Relaxed structures: Fd-3m C(100) on F-43m ZnSe(100)

5 cells of C(100) on 2 of ZnSe(100), with [031] along [001]; the film is strained by +0.3% and +0.3% in the plane and +0.0% along its normal. The learned potential PET-MAD placed the film on the substrate, for up to three pairs of terminations. DFT then relaxed up to 6 Å on each side of the interface, with the rest of the substrate held and the rest of the film rigid, and the same atoms of each slab alone.

The strained slab of Fd-3m C(100) alone (C80H10), relaxed in r2SCAN+rVV10:
90
Lattice="3.9914 3.9914 0 -3.9914 3.9914 0 0 0 28" pbc="T T F"
C -2.285 3.102 6.836
C 0.239 2.711 7.03
C 3.104 3.187 7.016
C 0.683 4.019 7.018
C -1.333 5.872 7.028
C -1.158 2.601 7.639
C 1.296 1.849 7.701
C 2.046 4.047 7.695
C -0.324 4.947 7.702
C 0.497 7.253 7.656
C -3.127 4.569 8.528
C 2.477 5.321 8.524
C -0.803 3.801 8.643
C 0.154 6.093 8.649
C 1.672 2.949 8.738
C -0.329 0.948 9.443
C 0.449 3.359 9.54
C -1.961 4.157 9.499
C 1.307 5.724 9.504
C -1.1 6.524 9.545
C 0.06 2.147 10.389
C -2.323 2.946 10.395
C 3.279 3.744 10.391
C 0.875 4.543 10.411
C -1.528 5.339 10.41
C 1.27 1.748 11.287
C -1.125 2.546 11.287
C 2.068 4.143 11.287
C -0.326 4.941 11.287
C 0.472 7.336 11.287
C 1.669 2.946 12.177
C -0.726 3.744 12.177
C -3.12 4.542 12.177
C 2.468 5.34 12.177
C 0.073 6.139 12.177
C -0.326 0.95 13.066
C 0.472 3.345 13.066
C -1.923 4.143 13.066
C 1.27 5.74 13.066
C -1.125 6.538 13.066
C 0.073 2.147 13.955
C -2.322 2.946 13.955
C 3.266 3.744 13.955
C 0.871 4.542 13.955
C -1.524 5.34 13.955
C 1.27 1.748 14.845
C -1.125 2.546 14.845
C 2.068 4.143 14.845
C -0.326 4.941 14.845
C 0.472 7.336 14.845
C 1.669 2.946 15.734
C -0.726 3.744 15.734
C -3.12 4.542 15.734
C 2.468 5.34 15.734
C 0.073 6.139 15.734
C -0.327 0.949 16.62
C 0.472 3.344 16.62
C -1.923 4.142 16.62
C 1.27 5.739 16.62
C -1.125 6.537 16.62
C 0.073 2.147 17.507
C -2.322 2.945 17.507
C 3.266 3.744 17.507
C 0.871 4.542 17.507
C -1.524 5.34 17.507
C 1.27 1.745 18.389
C -1.125 2.543 18.389
C 2.068 4.14 18.389
C -0.327 4.938 18.389
C 0.472 7.333 18.389
C 1.669 2.94 19.289
C -0.726 3.739 19.289
C -3.121 4.537 19.289
C 2.467 5.335 19.289
C 0.072 6.133 19.289
C -0.279 1.09 20.122
C 0.519 3.485 20.122
C -1.875 4.284 20.122
C 1.318 5.88 20.122
C -1.077 6.678 20.122
H 0.037 2.047 20.374
H -2.358 2.845 20.374
H 3.23 3.643 20.374
H 0.836 4.441 20.374
H -1.559 5.24 20.374
H -0.4 0.71 21.137
H 0.398 3.105 21.137
H -1.997 3.903 21.137
H 1.196 5.5 21.137
H -1.199 6.298 21.137
